Relaxed structures from a DFT study of Ti at the Σ13 (431)[-111] symmetric tilt grain boundary in fcc Cu

They can include metastable forms and reference structures, such as a clean host or a free molecule. Learned potentials proposed many of the starting structures, and made any amorphous part.

A periodic cell (203 Cu and 1 Ti atoms), relaxed in r2SCAN with the first 30 atoms held:
204
Lattice="8.2576 5.2632 0 -2.0644 10.5264 0 0 0 24.3957" pbc="T T T"
Cu -0.011 1.46 0
Cu 4.099 2.841 0
Cu 1.796 4.2 0
Cu 4.048 5.269 0
Cu 2.053 6.723 0
Cu -0.03 8.105 0
Cu 6.164 8.105 0
Cu 3.86 9.463 0
Cu -0.081 10.531 0
Cu 6.112 10.532 0
Cu 4.118 11.986 0
Cu 5.925 14.727 0
Cu 0.014 5.767 1.167
Cu 6.208 5.767 1.167
Cu 2.079 11.029 1.167
Cu 2.089 2.034 1.319
Cu 4.154 7.297 1.319
Cu 6.218 12.56 1.319
Cu -0.046 3.351 1.593
Cu 2.018 8.614 1.593
Cu 4.084 13.877 1.593
Cu -0.046 3.351 22.803
Cu 2.018 8.614 22.803
Cu 4.084 13.877 22.803
Cu 2.089 2.034 23.076
Cu 4.154 7.297 23.076
Cu 6.218 12.56 23.076
Cu 0.014 5.767 23.229
Cu 6.208 5.767 23.229
Cu 2.079 11.029 23.229
Cu 4.129 4.705 2.214
Cu -0.003 9.97 2.213
Cu 6.192 9.969 2.21
Cu 0.048 0.903 2.392
Cu 2.114 6.166 2.384
Cu 4.176 11.435 2.391
Cu 0.005 7.602 2.744
Cu 6.201 7.603 2.751
Cu 2.073 12.868 2.752
Cu 2.026 3.761 3.07
Cu 4.091 9.029 3.063
Cu 6.155 14.288 3.072
Cu 0.01 5.152 3.512
Cu 6.207 5.156 3.516
Cu 2.075 10.423 3.512
Cu 2.077 1.344 3.804
Cu 4.141 6.606 3.803
Cu 6.205 11.87 3.8
Cu -0.007 2.733 4.133
Cu 2.054 8.003 4.12
Cu 4.121 13.266 4.139
Cu 4.111 4.144 4.569
Cu -0.021 9.4 4.559
Cu 6.172 9.404 4.559
Cu 2.066 5.578 4.844
Cu 0.004 0.31 4.867
Cu 4.131 10.847 4.858
Cu 0 6.992 5.203
Cu 6.193 6.991 5.213
Cu 2.063 12.262 5.217
Cu 2.048 3.147 5.564
Cu 4.102 8.414 5.55
Cu 6.174 13.667 5.571
Cu -0.019 4.545 5.929
Cu 6.179 4.549 5.944
Cu 2.049 9.823 5.928
Cu 4.118 5.996 6.264
Cu -0.012 11.247 6.258
Cu 6.178 11.25 6.255
Cu 0.001 2.137 6.616
Cu 2.06 7.41 6.594
Cu 4.122 12.666 6.63
Cu 4.101 3.562 7
Cu -0.023 8.812 6.979
Cu 6.151 8.804 6.97
Cu 2.032 4.968 7.315
Cu 4.096 10.229 7.325
Cu 6.171 15.485 7.338
Cu -0.012 6.395 7.615
Cu 6.204 6.4 7.634
Cu 2.059 11.675 7.635
Cu 4.112 7.814 8.043
Cu 2.046 2.545 8.061
Cu 6.171 13.063 8.062
Cu -0.058 3.93 8.396
Cu 6.165 3.941 8.413
Cu 2.032 9.234 8.378
Cu 4.111 5.399 8.697
Cu 6.145 10.631 8.673
Cu -0.03 10.653 8.691
Cu 2.056 6.834 9.045
Cu 0.021 1.511 9.102
Cu 4.148 12.026 9.112
Cu -0.038 8.224 9.424
Cu 6.149 8.187 9.441
Cu 4.115 2.923 9.458
Cu 4.058 9.626 9.818
Cu 6.137 14.899 9.828
Ti 1.985 4.44 9.915
Cu 6.2 5.839 10.013
Cu -0.086 5.899 9.972
Cu 2.052 11.091 9.997
Cu 2.096 1.882 10.618
Cu 4.133 7.147 10.573
Cu 6.18 12.439 10.591
Cu -0.071 3.128 10.917
Cu 2.025 8.446 10.878
Cu 4.103 13.727 10.895
Cu 0.004 9.987 11.048
Cu 6.184 10.005 11.03
Cu 4.2 4.741 11.085
Cu 0.153 5.175 12.145
Cu 6.385 5.212 12.219
Cu 2.369 6.266 12.222
Cu 0.038 7.608 12.212
Cu 6.199 7.623 12.245
Cu 4.161 9.014 12.197
Cu 2.184 10.459 12.195
Cu 4.418 11.548 12.238
Cu 2.12 12.886 12.219
Cu 6.254 14.278 12.206
Cu 0.33 1.027 12.283
Cu 2.134 3.713 12.299
Cu 4.165 4.737 13.399
Cu 0.031 9.977 13.376
Cu 6.218 9.992 13.358
Cu -0.007 3.203 13.547
Cu 2.058 8.446 13.525
Cu 4.128 13.723 13.529
Cu 4.176 7.154 13.836
Cu 6.256 12.408 13.812
Cu 2.124 1.859 13.874
Cu 0.033 5.793 14.372
Cu 6.208 5.815 14.418
Cu 2.095 11.067 14.404
Cu 2.047 4.341 14.642
Cu 4.102 9.609 14.583
Cu 6.167 14.877 14.588
Cu 4.136 2.902 14.972
Cu 0.008 8.152 14.957
Cu 6.197 8.176 14.966
Cu 0.044 1.483 15.298
Cu 2.111 6.744 15.297
Cu 4.18 12.011 15.283
Cu 4.133 5.362 15.738
Cu 0.005 10.606 15.726
Cu 6.202 10.624 15.706
Cu -0.001 3.913 16.012
Cu 2.063 9.171 16.002
Cu 4.129 14.438 16.007
Cu 4.143 7.785 16.349
Cu 6.207 13.046 16.34
Cu 2.076 2.51 16.363
Cu 0.026 6.365 16.754
Cu 6.219 6.376 16.775
Cu 2.092 11.631 16.768
Cu 2.069 4.941 17.09
Cu 4.134 10.204 17.063
Cu 6.194 15.465 17.073
Cu 4.133 3.523 17.424
Cu 0.001 8.779 17.415
Cu 6.197 8.793 17.418
Cu 0.019 2.113 17.784
Cu 2.086 7.377 17.775
Cu 4.15 12.641 17.772
Cu 4.145 5.973 18.148
Cu 0.013 11.228 18.14
Cu 6.208 11.234 18.131
Cu 0.009 4.533 18.467
Cu 6.202 4.532 18.466
Cu 2.074 9.793 18.463
Cu 2.065 3.123 18.84
Cu 4.13 8.391 18.834
Cu 6.194 13.651 18.832
Cu 0.022 6.973 19.182
Cu 6.214 6.979 19.192
Cu 2.085 12.237 19.188
Cu 0.021 0.297 19.54
Cu 2.087 5.563 19.544
Cu 4.15 10.825 19.532
Cu 4.126 4.128 19.838
Cu -0.003 9.389 19.832
Cu 6.19 9.395 19.834
Cu 0.008 2.723 20.268
Cu 2.072 7.985 20.265
Cu 4.136 13.249 20.262
Cu 4.154 6.595 20.6
Cu 0.025 11.854 20.598
Cu 6.219 11.857 20.592
Cu 0.023 5.144 20.885
Cu 6.215 5.144 20.885
Cu 2.088 10.406 20.885
Cu 2.035 3.752 21.327
Cu 4.1 9.018 21.326
Cu 6.162 14.279 21.326
Cu 0.014 7.595 21.641
Cu 6.209 7.598 21.645
Cu 2.08 12.859 21.644
Cu 0.053 0.895 22.009
Cu 2.118 6.158 22.01
Cu 4.183 11.423 22.007
Cu 4.132 4.697 22.187
Cu 0.002 9.958 22.185
Cu 6.197 9.963 22.185

A periodic cell (204 Cu and 1 Ti atoms), relaxed in r2SCAN with the first 30 atoms held:
205
Lattice="8.2576 5.2632 0 -2.0644 10.5264 0 0 0 24.3957" pbc="T T T"
Cu -0.011 1.46 0
Cu 4.099 2.841 0
Cu 1.796 4.2 0
Cu 4.048 5.269 0
Cu 2.053 6.723 0
Cu -0.03 8.105 0
Cu 6.164 8.105 0
Cu 3.86 9.463 0
Cu -0.081 10.531 0
Cu 6.112 10.532 0
Cu 4.118 11.986 0
Cu 5.925 14.727 0
Cu 0.014 5.767 1.167
Cu 6.208 5.767 1.167
Cu 2.079 11.029 1.167
Cu 2.089 2.034 1.319
Cu 4.154 7.297 1.319
Cu 6.218 12.56 1.319
Cu -0.046 3.351 1.593
Cu 2.018 8.614 1.593
Cu 4.084 13.877 1.593
Cu -0.046 3.351 22.803
Cu 2.018 8.614 22.803
Cu 4.084 13.877 22.803
Cu 2.089 2.034 23.076
Cu 4.154 7.297 23.076
Cu 6.218 12.56 23.076
Cu 0.014 5.767 23.229
Cu 6.208 5.767 23.229
Cu 2.079 11.029 23.229
Cu 4.125 4.682 2.196
Cu 0 9.943 2.202
Cu 6.187 9.938 2.199
Cu 0.054 0.871 2.368
Cu 2.117 6.149 2.377
Cu 4.181 11.4 2.376
Cu 0.015 7.584 2.749
Cu 6.207 7.579 2.737
Cu 2.078 12.845 2.743
Cu 2.034 3.744 3.051
Cu 4.095 8.996 3.069
Cu 6.163 14.256 3.06
Cu 0.014 5.122 3.494
Cu 6.208 5.113 3.49
Cu 2.083 10.384 3.502
Cu 4.151 6.571 3.785
Cu 0.022 11.836 3.788
Cu 6.215 11.823 3.784
Cu 0.008 2.699 4.088
Cu 2.072 7.963 4.125
Cu 4.134 13.211 4.11
Cu 4.119 4.098 4.536
Cu 6.183 9.347 4.546
Cu -0.007 9.366 4.551
Cu 0.017 0.259 4.82
Cu 2.079 5.535 4.836
Cu 4.146 10.784 4.849
Cu 0.019 6.944 5.187
Cu 6.206 6.937 5.172
Cu 2.081 12.206 5.19
Cu 2.068 3.101 5.53
Cu 6.189 13.598 5.535
Cu 4.129 8.352 5.564
Cu 0.005 4.495 5.893
Cu 6.193 4.477 5.886
Cu 2.068 9.757 5.918
Cu 4.128 5.926 6.228
Cu 0.01 11.201 6.245
Cu 6.206 11.165 6.233
Cu 0.019 2.085 6.52
Cu 2.088 7.333 6.608
Cu 4.15 12.574 6.596
Cu 4.129 3.484 6.942
Cu -0.007 8.743 6.954
Cu 6.193 8.725 6.974
Cu 2.057 4.905 7.297
Cu 4.125 10.155 7.329
Cu 6.188 15.405 7.253
Cu 0.033 6.322 7.588
Cu 6.188 6.308 7.56
Cu 2.096 11.6 7.599
Cu 2.108 2.48 8.03
Cu 6.212 12.938 7.998
Cu 4.149 7.7 8.057
Cu -0.006 3.877 8.328
Cu 4.123 14.347 8.311
Cu 2.052 9.102 8.351
Cu 4.08 5.287 8.649
Cu -0.024 10.576 8.668
Cu 6.182 10.552 8.666
Cu 0.019 1.497 8.867
Cu 2.119 6.72 9.137
Cu 4.223 11.974 9.174
Cu 4.168 2.849 9.419
Cu 0.009 8.081 9.391
Cu 6.205 8.085 9.466
Cu 6.136 14.687 9.671
Cu 2.007 4.288 9.758
Cu 4.098 9.496 9.754
Cu -0.009 5.738 9.92
Cu 6.105 5.67 9.876
Cu 2.106 10.965 9.892
Cu 4.191 7.111 10.712
Cu 6.297 12.409 10.747
Ti 2.195 1.864 10.838
Cu -0.023 3.29 10.858
Cu 2.04 8.474 10.894
Cu 4.102 13.745 10.924
Cu 4.035 4.676 11.028
Cu -0.047 9.86 10.988
Cu 6.107 10.006 11.014
Cu -0.104 0.83 11.05
Cu 2.06 10.635 12.134
Cu -0.032 5.368 12.161
Cu 6.083 5.369 12.191
Cu 4.106 9.137 12.19
Cu 6.149 14.434 12.232
Cu 2.005 3.971 12.258
Cu 0.028 7.763 12.346
Cu 6.268 7.778 12.263
Cu 2.274 6.432 12.38
Cu 4.339 11.659 12.411
Cu 2.132 13.061 12.412
Cu -0.022 1.048 13.261
Cu -0.032 10.151 13.347
Cu 4.054 4.859 13.407
Cu 6.149 10.101 13.367
Cu 2.05 8.644 13.544
Cu -0.007 3.423 13.623
Cu 4.146 13.907 13.604
Cu 4.202 7.263 13.802
Cu 6.254 12.519 13.819
Cu 2.143 2.058 13.87
Cu 0.027 5.901 14.403
Cu 2.095 11.172 14.382
Cu 6.169 5.844 14.485
Cu 4.095 9.691 14.608
Cu 2.029 4.451 14.683
Cu 6.183 14.905 14.728
Cu 4.155 3.016 15.017
Cu 6.202 8.244 14.975
Cu 0.01 8.277 14.964
Cu 2.122 6.858 15.263
Cu 4.188 12.096 15.278
Cu 0.022 1.621 15.517
Cu 0.002 10.731 15.722
Cu 6.201 10.692 15.722
Cu 4.116 5.444 15.767
Cu 2.06 9.272 16.011
Cu -0.004 4.022 16.075
Cu 6.194 3.973 16.087
Cu 2.09 2.618 16.413
Cu 4.144 7.859 16.354
Cu 6.213 13.088 16.388
Cu 6.2 6.435 16.833
Cu 0.035 6.457 16.768
Cu 2.095 11.711 16.765
Cu 2.067 5.034 17.116
Cu 4.137 10.273 17.076
Cu 6.197 15.526 17.146
Cu 6.193 8.848 17.434
Cu 0.004 8.867 17.419
Cu 4.131 3.596 17.459
Cu 2.089 7.455 17.774
Cu 4.151 12.686 17.802
Cu 0.017 2.194 17.88
Cu 4.138 6.036 18.176
Cu 0.015 11.302 18.153
Cu 6.213 11.279 18.151
Cu 0.01 4.605 18.495
Cu 6.198 4.579 18.51
Cu 2.076 9.861 18.467
Cu 4.128 8.446 18.846
Cu 2.067 3.195 18.882
Cu 6.196 13.694 18.862
Cu 0.024 7.035 19.189
Cu 6.208 7.026 19.229
Cu 2.085 12.29 19.198
Cu 4.154 10.865 19.547
Cu 0.022 0.34 19.576
Cu 2.086 5.622 19.56
Cu 0 9.439 19.837
Cu 6.191 9.431 19.848
Cu 4.123 4.174 19.861
Cu 0.007 2.772 20.31
Cu 2.071 8.034 20.268
Cu 4.136 13.282 20.284
Cu 2.09 1.371 20.606
Cu 4.152 6.635 20.614
Cu 6.22 11.888 20.601
Cu 0.026 5.188 20.891
Cu 6.216 5.172 20.902
Cu 2.092 10.444 20.884
Cu 4.099 9.046 21.345
Cu 6.166 14.304 21.35
Cu 2.034 3.792 21.363
Cu 0.013 7.622 21.653
Cu 6.205 7.621 21.67
Cu 2.077 12.883 21.659
Cu 0.054 0.913 22.019
Cu 2.118 6.189 22.013
Cu 4.183 11.442 22.012
Cu 4.136 4.723 22.192
Cu 0.013 9.986 22.182
Cu 6.204 9.987 22.185

A periodic cell (204 Cu atoms), relaxed in r2SCAN with the first 30 atoms held:
204
Lattice="8.2576 5.2632 0 -2.0644 10.5264 0 0 0 24.3957" pbc="T T T"
Cu -0.011 1.46 0
Cu 4.099 2.841 0
Cu 1.796 4.2 0
Cu 4.048 5.269 0
Cu 2.053 6.723 0
Cu -0.03 8.105 0
Cu 6.164 8.105 0
Cu 3.86 9.463 0
Cu -0.081 10.531 0
Cu 6.112 10.532 0
Cu 4.118 11.986 0
Cu 5.925 14.727 0
Cu 0.014 5.767 1.167
Cu 6.208 5.767 1.167
Cu 2.079 11.029 1.167
Cu 2.089 2.034 1.319
Cu 4.154 7.297 1.319
Cu 6.218 12.56 1.319
Cu -0.046 3.351 1.593
Cu 2.018 8.614 1.593
Cu 4.084 13.877 1.593
Cu -0.046 3.351 22.803
Cu 2.018 8.614 22.803
Cu 4.084 13.877 22.803
Cu 2.089 2.034 23.076
Cu 4.154 7.297 23.076
Cu 6.218 12.56 23.076
Cu 0.014 5.767 23.229
Cu 6.208 5.767 23.229
Cu 2.079 11.029 23.229
Cu 4.128 4.708 2.208
Cu 0.003 9.974 2.215
Cu 6.192 9.969 2.208
Cu 0.049 0.899 2.38
Cu 2.112 6.177 2.387
Cu 4.175 11.431 2.388
Cu 0.008 7.612 2.748
Cu 6.197 7.604 2.734
Cu 2.071 12.87 2.746
Cu 2.027 3.774 3.054
Cu 4.089 9.029 3.063
Cu 6.156 14.287 3.061
Cu 6.201 5.149 3.502
Cu 0.011 5.168 3.503
Cu 2.077 10.426 3.515
Cu 2.076 1.352 3.802
Cu 4.137 6.612 3.792
Cu 6.205 11.867 3.795
Cu -0.008 2.749 4.092
Cu 2.057 8.015 4.133
Cu 4.12 13.259 4.125
Cu 4.105 4.147 4.554
Cu -0.017 9.42 4.568
Cu 6.172 9.402 4.552
Cu 0.001 0.311 4.834
Cu 2.066 5.597 4.848
Cu 4.132 10.838 4.858
Cu 0.002 7.012 5.204
Cu 6.183 6.992 5.176
Cu 2.063 12.263 5.212
Cu 2.048 3.167 5.54
Cu 6.173 13.663 5.549
Cu 4.109 8.415 5.564
Cu 6.168 4.54 5.911
Cu -0.01 4.577 5.902
Cu 2.052 9.833 5.941
Cu 4.104 5.998 6.245
Cu 6.184 11.243 6.246
Cu -0.015 11.274 6.268
Cu -0.011 2.164 6.514
Cu 2.059 7.427 6.623
Cu 4.119 12.649 6.613
Cu 4.102 3.552 6.977
Cu -0.026 8.835 6.989
Cu 6.172 8.811 6.969
Cu 2.051 4.99 7.309
Cu 4.103 10.233 7.338
Cu 6.154 15.479 7.274
Cu 0.001 6.415 7.615
Cu 6.152 6.392 7.573
Cu 2.049 11.675 7.652
Cu 2.054 2.579 8.031
Cu 6.175 13.037 8.02
Cu 4.112 7.821 8.06
Cu -0.015 3.987 8.328
Cu 2.024 9.235 8.416
Cu 4.09 14.44 8.369
Cu 4.114 5.386 8.678
Cu 6.162 10.649 8.681
Cu -0.06 10.697 8.709
Cu -0.036 1.587 8.847
Cu 2.098 6.793 9.094
Cu 4.143 12.045 9.131
Cu -0.006 8.186 9.422
Cu 6.172 8.205 9.425
Cu 4.078 2.932 9.452
Cu 6.165 14.813 9.706
Cu 2.034 4.403 9.785
Cu 4.069 9.643 9.83
Cu 6.233 5.809 9.936
Cu 0.002 5.844 9.979
Cu 2.031 11.137 10.018
Cu 4.215 7.149 10.596
Cu 6.24 12.453 10.614
Cu 0.02 3.324 10.732
Cu 2.075 8.442 10.883
Cu 4.106 13.762 10.887
Cu 4.132 4.735 11.026
Cu 0.087 9.972 11.019
Cu 6.194 10.043 11.029
Cu 0.26 0.974 11.057
Cu 2.105 3.701 12.142
Cu 6.371 7.707 12.141
Cu 0.134 5.224 12.188
Cu 6.237 5.306 12.193
Cu 2.373 6.266 12.174
Cu 0.049 7.658 12.199
Cu 4.225 9.008 12.2
Cu 2.247 10.453 12.194
Cu 4.437 11.579 12.218
Cu 2.146 12.892 12.237
Cu 6.239 14.398 12.185
Cu 0.025 0.893 13.284
Cu 4.128 4.694 13.361
Cu 0.057 10.002 13.369
Cu 6.224 9.997 13.368
Cu 2.088 8.43 13.507
Cu 4.163 13.766 13.524
Cu 0.046 3.274 13.584
Cu 4.233 7.111 13.768
Cu 6.287 12.424 13.757
Cu 2.175 1.926 13.881
Cu 0.034 5.803 14.409
Cu 2.112 11.068 14.397
Cu 6.197 5.724 14.487
Cu 2.057 4.349 14.591
Cu 4.118 9.583 14.581
Cu 6.201 14.766 14.709
Cu 6.223 8.136 14.946
Cu 4.179 2.903 14.983
Cu 0.037 8.156 14.959
Cu 2.138 6.742 15.277
Cu 4.218 12.002 15.255
Cu 0.035 1.527 15.515
Cu 4.13 5.336 15.731
Cu 0.01 10.629 15.724
Cu 6.213 10.598 15.713
Cu 0.022 3.933 16.047
Cu 2.078 9.172 15.994
Cu 4.145 14.393 16.065
Cu 4.162 7.764 16.328
Cu 2.11 2.538 16.389
Cu 6.233 12.991 16.38
Cu 6.21 6.349 16.822
Cu 0.049 6.368 16.771
Cu 2.111 11.629 16.762
Cu 2.083 4.947 17.087
Cu 4.148 10.19 17.057
Cu 6.205 15.44 17.133
Cu 4.148 3.519 17.443
Cu 0.019 8.787 17.413
Cu 6.211 8.769 17.416
Cu 2.102 7.381 17.769
Cu 4.165 12.61 17.791
Cu 0.031 2.125 17.866
Cu 0.025 11.235 18.144
Cu 6.223 11.205 18.146
Cu 4.147 5.964 18.154
Cu 0.023 4.536 18.487
Cu 6.208 4.511 18.501
Cu 2.087 9.794 18.46
Cu 4.142 8.382 18.827
Cu 2.081 3.134 18.861
Cu 6.205 13.629 18.853
Cu 0.033 6.977 19.186
Cu 6.218 6.967 19.217
Cu 2.095 12.233 19.191
Cu 2.095 5.567 19.547
Cu 4.161 10.81 19.54
Cu 0.03 0.288 19.568
Cu 0.007 9.39 19.832
Cu 6.199 9.377 19.841
Cu 4.132 4.125 19.851
Cu 0.016 2.724 20.301
Cu 2.08 7.987 20.261
Cu 4.143 13.234 20.277
Cu 4.158 6.593 20.604
Cu 6.226 11.844 20.601
Cu 0.032 11.857 20.602
Cu 0.028 5.147 20.891
Cu 6.218 5.134 20.9
Cu 2.093 10.406 20.884
Cu 2.04 3.76 21.341
Cu 4.103 9.013 21.327
Cu 6.17 14.271 21.333
Cu 0.02 7.596 21.643
Cu 2.082 12.858 21.649
Cu 6.21 7.593 21.656
Cu 0.058 0.887 22.021
Cu 2.121 6.163 22.012
Cu 4.186 11.415 22.014
Cu 4.133 4.698 22.192
Cu 0.008 9.959 22.184
Cu 6.199 9.957 22.188

A periodic cell (203 Cu and 1 Ti atoms), relaxed in r2SCAN with the first 30 atoms held:
204
Lattice="8.2576 5.2632 0 -2.0644 10.5264 0 0 0 24.3957" pbc="T T T"
Cu -0.011 1.46 0
Cu 4.099 2.841 0
Cu 1.796 4.2 0
Cu 4.048 5.269 0
Cu 2.053 6.723 0
Cu -0.03 8.105 0
Cu 6.164 8.105 0
Cu 3.86 9.463 0
Cu -0.081 10.531 0
Cu 6.112 10.532 0
Cu 4.118 11.986 0
Cu 5.925 14.727 0
Cu 0.014 5.767 1.167
Cu 6.208 5.767 1.167
Cu 2.079 11.029 1.167
Cu 2.089 2.034 1.319
Cu 4.154 7.297 1.319
Cu 6.218 12.56 1.319
Cu -0.046 3.351 1.593
Cu 2.018 8.614 1.593
Cu 4.084 13.877 1.593
Cu -0.046 3.351 22.803
Cu 2.018 8.614 22.803
Cu 4.084 13.877 22.803
Cu 2.089 2.034 23.076
Cu 4.154 7.297 23.076
Cu 6.218 12.56 23.076
Cu 0.014 5.767 23.229
Cu 6.208 5.767 23.229
Cu 2.079 11.029 23.229
Cu 4.135 4.707 2.211
Cu 0.002 9.965 2.21
Cu 6.196 9.967 2.214
Cu 0.051 0.901 2.39
Cu 2.117 6.168 2.39
Cu 4.182 11.428 2.39
Cu 0.016 7.601 2.75
Cu 2.081 12.867 2.75
Cu 6.208 7.602 2.752
Cu 2.034 3.761 3.062
Cu 4.097 9.022 3.074
Cu 6.162 14.284 3.064
Cu 0.022 5.141 3.507
Cu 6.214 5.151 3.51
Cu 2.087 10.415 3.516
Cu 2.088 1.344 3.778
Cu 4.153 6.606 3.801
Cu 6.217 11.863 3.803
Cu 0.008 2.73 4.136
Cu 2.069 7.996 4.14
Cu 4.135 13.257 4.131
Cu 4.114 4.139 4.554
Cu -0.001 9.399 4.554
Cu 6.189 9.396 4.566
Cu 0.014 0.304 4.853
Cu 2.083 5.572 4.859
Cu 4.148 10.832 4.866
Cu 0.018 6.968 5.197
Cu 6.212 6.985 5.211
Cu 2.087 12.256 5.207
Cu 2.064 3.144 5.556
Cu 4.127 8.401 5.571
Cu 6.198 13.666 5.552
Cu 0.006 4.539 5.935
Cu 6.176 4.54 5.918
Cu 2.067 9.817 5.947
Cu 0.009 11.254 6.222
Cu 4.137 5.981 6.258
Cu 6.209 11.246 6.263
Cu 0.02 2.119 6.627
Cu 2.086 7.394 6.623
Cu 4.171 12.665 6.613
Cu 4.127 3.544 6.977
Cu 0.001 8.77 6.961
Cu 6.192 8.799 6.987
Cu 2.058 4.98 7.323
Cu 4.138 10.221 7.332
Cu 6.162 15.469 7.31
Cu 0.022 6.382 7.638
Cu 6.211 6.38 7.628
Cu 2.121 11.67 7.635
Cu 2.066 2.576 8.04
Cu 4.152 7.778 8.056
Cu 6.211 13.069 8.064
Cu -0.017 3.928 8.392
Cu 2.09 9.168 8.401
Cu 4.106 14.449 8.395
Cu 4.109 5.37 8.682
Ti 0.007 10.642 8.701
Cu 6.19 10.641 8.687
Cu -0.001 1.528 9.126
Cu 2.103 6.76 9.139
Cu 4.188 12.039 9.117
Cu 4.105 2.922 9.443
Cu -0.007 8.157 9.47
Cu 6.167 8.2 9.45
Cu 2.013 4.357 9.813
Cu 4.092 9.629 9.804
Cu 6.123 14.889 9.833
Cu 0.002 5.792 9.998
Cu 6.179 5.822 9.986
Cu 2.122 11.11 10.045
Cu 2.097 1.916 10.648
Cu 4.175 7.18 10.601
Cu 6.238 12.436 10.615
Cu -0.034 3.226 10.895
Cu 2.039 8.511 10.879
Cu 4.078 13.74 10.889
Cu 4.109 4.759 11.035
Cu 6.173 10.026 11.041
Cu -0.017 9.999 11.1
Cu 2.323 6.338 12.149
Cu 0.257 1.053 12.226
Cu 2.063 3.829 12.222
Cu 6.261 5.249 12.2
Cu 0.062 5.262 12.216
Cu 0.021 7.68 12.216
Cu 6.21 7.679 12.2
Cu 4.126 9.066 12.203
Cu 2.125 10.518 12.248
Cu 4.384 11.581 12.173
Cu 2.073 12.946 12.217
Cu 6.191 14.32 12.216
Cu 4.098 4.754 13.371
Cu -0.028 10.02 13.426
Cu 6.163 10.013 13.375
Cu -0.035 3.227 13.524
Cu 2.023 8.476 13.53
Cu 4.092 13.744 13.52
Cu 2.099 1.914 13.803
Cu 4.155 7.166 13.786
Cu 6.227 12.424 13.797
Cu -0.014 5.811 14.431
Cu 6.18 5.819 14.41
Cu 2.048 11.086 14.45
Cu 2.002 4.356 14.612
Cu 4.06 9.617 14.595
Cu 6.125 14.874 14.604
Cu 4.109 2.924 14.962
Cu -0.026 8.174 14.971
Cu 6.167 8.181 14.956
Cu 0.023 1.495 15.27
Cu 2.087 6.759 15.286
Cu 4.154 12.027 15.28
Cu 4.102 5.373 15.718
Cu -0.03 10.638 15.748
Cu 6.161 10.63 15.72
Cu -0.033 3.913 16.012
Cu 2.033 9.179 16.017
Cu 4.098 14.448 16.008
Cu 2.055 2.529 16.348
Cu 4.117 7.791 16.338
Cu 6.181 13.049 16.346
Cu 0 6.38 16.776
Cu 6.196 6.384 16.766
Cu 2.069 11.652 16.785
Cu 2.043 4.951 17.075
Cu 4.105 10.215 17.068
Cu 6.169 15.475 17.071
Cu 4.109 3.538 17.42
Cu -0.022 8.796 17.424
Cu 6.171 8.796 17.418
Cu 0.003 2.119 17.772
Cu 2.065 7.384 17.778
Cu 4.131 12.651 17.777
Cu 4.124 5.981 18.138
Cu 6.187 11.24 18.14
Cu -0.005 11.244 18.152
Cu -0.011 4.536 18.467
Cu 6.184 4.541 18.466
Cu 2.054 9.803 18.47
Cu 2.048 3.134 18.837
Cu 4.111 8.397 18.829
Cu 6.177 13.659 18.835
Cu 0.005 6.981 19.19
Cu 6.2 6.984 19.185
Cu 2.071 12.25 19.195
Cu 0.007 0.304 19.537
Cu 2.072 5.568 19.539
Cu 4.135 10.832 19.536
Cu 4.112 4.137 19.836
Cu -0.018 9.396 19.838
Cu 6.174 9.396 19.835
Cu -0.003 2.727 20.264
Cu 2.062 7.992 20.265
Cu 4.126 13.257 20.265
Cu 2.08 1.336 20.601
Cu 4.146 6.6 20.594
Cu 6.208 11.861 20.596
Cu 0.012 5.146 20.885
Cu 6.207 5.149 20.884
Cu 2.078 10.411 20.886
Cu 2.028 3.759 21.33
Cu 4.093 9.021 21.325
Cu 6.156 14.283 21.329
Cu 0.01 7.599 21.646
Cu 6.203 7.599 21.643
Cu 2.075 12.864 21.648
Cu 0.049 0.898 22.008
Cu 2.114 6.164 22.006
Cu 4.178 11.426 22.007
Cu 4.129 4.702 22.185
Cu -0.001 9.963 22.187
Cu 6.192 9.963 22.186
